Relaxed surfaces of MgNi3H6 (R3)

Miller indices refer to the conventional cell with roughly a = 4.4 Å, c = 12.2 Å. A slab's termination, or an adsorbate's site, needn't be the most stable one. Unless it was free, the lattice is the bulk crystal's, which may come from another functional.

A (0001) slab (18 H, 3 Mg and 9 Ni atoms), relaxed in r2SCAN with the first 10 atoms held:
30
Lattice="4.3991 0 0 -2.1995 3.8097 0 0 0 25.084" pbc="T T F"
Mg 0 2.54 11.189
H 1.167 0.518 11.405
H 3.367 0.752 11.405
H 2.065 2.54 11.405
Ni 0 0 12.41
Ni 2.2 1.27 12.537
H 2.992 0.082 13.397
H 0.775 1.178 13.397
H 2.832 2.55 13.397
Ni 0 2.54 13.895
H -0.984 1.749 7.258
H 1.176 2.083 7.258
H -0.193 3.787 7.258
Mg 0 0 7.494
Ni 2.2 1.27 8.169
Ni 0 2.54 8.388
H 2.904 0.004 9.227
H 0.751 1.293 9.227
H 2.944 2.513 9.227
Ni 0 0 9.991
Mg 2.2 1.27 15.071
H -0.129 1.279 15.53
H 1.157 3.059 15.53
H -1.028 3.282 15.53
Ni 0 2.54 16.539
Ni 0 0 16.668
Ni 2.2 1.27 17.451
H 0.589 1.299 17.593
H -1.369 2.65 17.593
H 0.78 3.671 17.593

A (11-20) slab (30 H, 5 Mg and 15 Ni atoms), relaxed in r2SCAN with the first 15 atoms held:
50
Lattice="4.7628 0 0 0.6997 6.4457 0 0 0 24.9431" pbc="T T F"
H 1.863 1.162 11.025
H 0.547 3.25 11.184
H 3.863 5.546 11.167
H 3.982 1.621 11.559
H 1.826 5.041 11.559
H 2.903 3.332 12.457
Ni 2.279 1.437 12.592
Ni 4.432 2.793 12.592
Ni 3.184 5.009 12.592
Mg 5.453 6.439 12.592
H 4.594 4.385 13.224
H 2.579 0.027 13.384
H 1.131 2.323 13.366
H 3.857 1.819 13.759
H 1.95 4.844 13.759
H 3.411 1.785 7.391
H 3.232 3.855 7.354
H 2.605 6.387 7.417
Mg 0.015 0.119 8.142
Ni 4.142 2.905 8.296
Ni 3.254 5.136 8.308
Ni 2.383 1.164 8.474
H 4.714 4.435 8.575
H 0.973 2.148 8.717
H 3.598 6.322 9.316
H 3.656 1.827 9.408
H 1.836 4.913 9.408
Ni 4.999 4.612 10.234
H 0.172 0.171 10.281
Ni 0.432 1.822 10.316
Mg 2.642 3.271 10.4
Ni 2.354 6.044 10.485
H 0.219 0.044 14.691
Ni 5.081 4.682 14.706
Ni 0.506 1.789 14.762
Ni 2.468 6.008 14.837
Mg 2.777 3.263 14.913
H 1.922 1.172 15.342
H 0.675 3.282 15.542
H 3.995 5.639 15.498
H 3.929 1.632 16.043
H 2.121 5.144 16.144
Ni 2.438 1.404 16.88
Ni 4.556 2.863 16.894
Ni 3.546 5.055 16.925
Mg 0.148 0.082 17.116
H 1.032 1.873 17.6
H 2.736 0.02 17.749
H 3.195 2.612 17.697
H 4.747 4.357 17.691

A (11-29) slab (54 H, 9 Mg and 27 Ni atoms), relaxed in r2SCAN with the first 32 atoms held:
90
Lattice="7.6195 0 0 -1.2699 7.7315 0 0 0 25.6857" pbc="T T F"
H -0.518 3.31 11.277
H 3.058 3.309 11.277
Ni 2.54 4.83 11.527
Mg 1.27 2.316 11.631
Ni 0 4.895 11.635
H 2.622 6.545 11.636
H -0.092 6.56 11.627
H 5.09 6.681 11.553
Ni 1.27 7.481 11.648
H 5.079 2.543 11.745
H 3.292 1.432 12.423
H 6.868 1.432 12.424
Ni 6.35 2.952 12.674
H 1.28 4.804 12.699
Mg 5.08 0.439 12.778
Ni 3.81 3.018 12.781
H 3.717 4.683 12.773
H 6.432 4.668 12.782
Ni 5.08 5.603 12.794
H 1.27 0.666 12.891
H 1.788 7.286 13.57
H 5.831 7.287 13.57
Ni 2.54 1.075 13.82
H 5.09 2.927 13.845
Ni 0 1.141 13.928
H -0.092 2.805 13.919
H 2.622 2.79 13.929
Ni 1.27 3.726 13.941
Mg 0 6.293 13.924
H 3.81 6.52 14.038
H 2.022 5.409 14.716
H 5.598 5.409 14.716
H 4.776 1.297 7.793
H 6.855 2.501 7.936
H 2.454 0.74 8.276
Ni 5.381 2.653 8.407
H 1.225 4.307 8.413
Mg 6.469 0.45 8.498
H 6.039 4.039 8.648
H -0.582 7.199 8.848
H 2.997 7.118 9.026
Ni 3.8 0.928 9.138
H 1.204 2.431 9.127
H 3.89 2.812 9.053
Ni -0.071 3.508 9.185
Mg 1.236 6.103 9.34
Ni 1.329 0.835 9.426
Ni 2.4 3.519 9.447
H 5.016 6.327 9.458
H 3.136 5.047 9.985
H -0.671 5.173 10.125
Ni 6.345 6.683 10.34
H 5.03 0.738 10.352
H 2.641 0.862 10.405
Mg 5.03 4.221 10.432
Ni 3.788 6.768 10.433
H 0.106 0.725 10.491
H 1.272 4.329 10.623
Ni 6.357 1.618 10.713
H 3.808 0.94 14.933
Mg 3.807 4.379 14.863
H 6.383 0.919 14.987
Ni 5.094 6.946 14.997
H 1.289 1.149 15.066
Ni 5.11 1.926 15.14
H 0.213 4.497 15.136
Ni 2.555 7.022 15.087
H 5.738 3.422 15.85
Ni -0.05 7.606 16.07
Ni 1.266 5.199 16.167
Ni 6.343 5.162 16.223
H 3.85 7.035 16.193
H 6.143 6.831 16.332
H 1.397 6.936 16.315
H 5.013 1.735 16.757
Mg 7.208 1.653 16.797
H 1.279 3.61 16.774
H 3.651 3.977 16.81
Mg 2.973 1.46 16.899
Ni 3.879 5.612 16.937
H -0.003 5.39 17.224
Ni 5.032 3.273 17.317
H 1.197 0.619 17.442
H 5.313 4.928 17.537
H 2.374 5.402 17.506
Ni 0.042 3.818 17.841
Ni 2.497 3.724 17.865
H 6.415 2.907 18.293
H 3.739 2.836 18.416
H 1.218 3.211 18.75

A (10-17) slab (42 H, 7 Mg and 21 Ni atoms), relaxed in r2SCAN with the first 29 atoms held:
70
Lattice="4.3991 0 0 -2.1995 9.7599 0 0 0 25.8433" pbc="T T F"
H 3.367 1.713 10.723
H 1.167 1.925 10.82
Ni 0 8.052 10.862
Ni 0 5.178 11.051
H -1.567 7.837 11.312
H -0.135 3.554 11.558
Ni 2.2 6.282 11.69
Mg 2.2 3.465 11.754
H 0.775 9.087 11.878
H 0.792 0.325 12.331
H 1.167 5.183 12.296
Ni 0 1.762 12.435
H -1.032 5.395 12.392
Ni 2.2 8.648 12.624
H 2.832 1.547 12.884
H 2.065 7.024 13.131
Mg 0 6.935 13.327
Ni 0 9.752 13.263
H 0.775 2.797 13.451
H 2.992 3.795 13.903
H -1.033 8.653 13.869
Ni 2.2 5.232 14.008
H 1.167 8.865 13.965
Ni 2.2 2.358 14.197
H 0.633 5.017 14.457
H 2.065 0.734 14.703
Ni 0 3.463 14.836
Mg 0 0.645 14.899
H 2.974 6.267 15.024
H 0.697 8.085 7.433
H -1.448 9.22 7.526
H 2.73 0.848 8.01
Ni -0.06 0.75 8.15
Ni 2.106 7.863 8.199
H 2.158 6.135 8.272
Ni -0.069 9.08 8.524
H 0.688 2.11 8.636
Mg -0.021 6.304 8.592
H 2.892 3.254 9.18
H -1.03 7.966 9.26
Ni 2.174 1.712 9.422
Ni 2.15 4.768 9.44
H 1.038 8.198 9.462
H 0.576 4.403 9.592
H 2.025 0.125 9.936
Ni -0.041 2.822 10.045
H 3.027 5.759 10.321
Mg 2.188 9.716 10.361
H 0.797 6.592 10.779
H 1.191 2.588 15.411
Ni -0.054 8.729 15.431
H 3.328 2.313 15.465
H 0.754 7.29 15.561
Ni -0.056 5.851 15.814
H -1.546 8.526 16.176
H -0.165 3.84 16.493
Mg 2.105 4.098 16.468
Ni 2.142 6.939 16.571
H 0.68 9.675 16.604
H 0.648 1.126 17.009
Ni -0.511 2.289 17.024
H 1.096 5.794 17.004
H -1.025 6.107 17.167
Ni 2.092 9.403 17.434
Ni 2.076 0.841 17.763
H 2.488 2.529 17.781
Mg -0.111 7.895 17.778
H 1.897 7.829 17.958
H 3.379 0.428 18.539
H -1.043 9.528 18.52
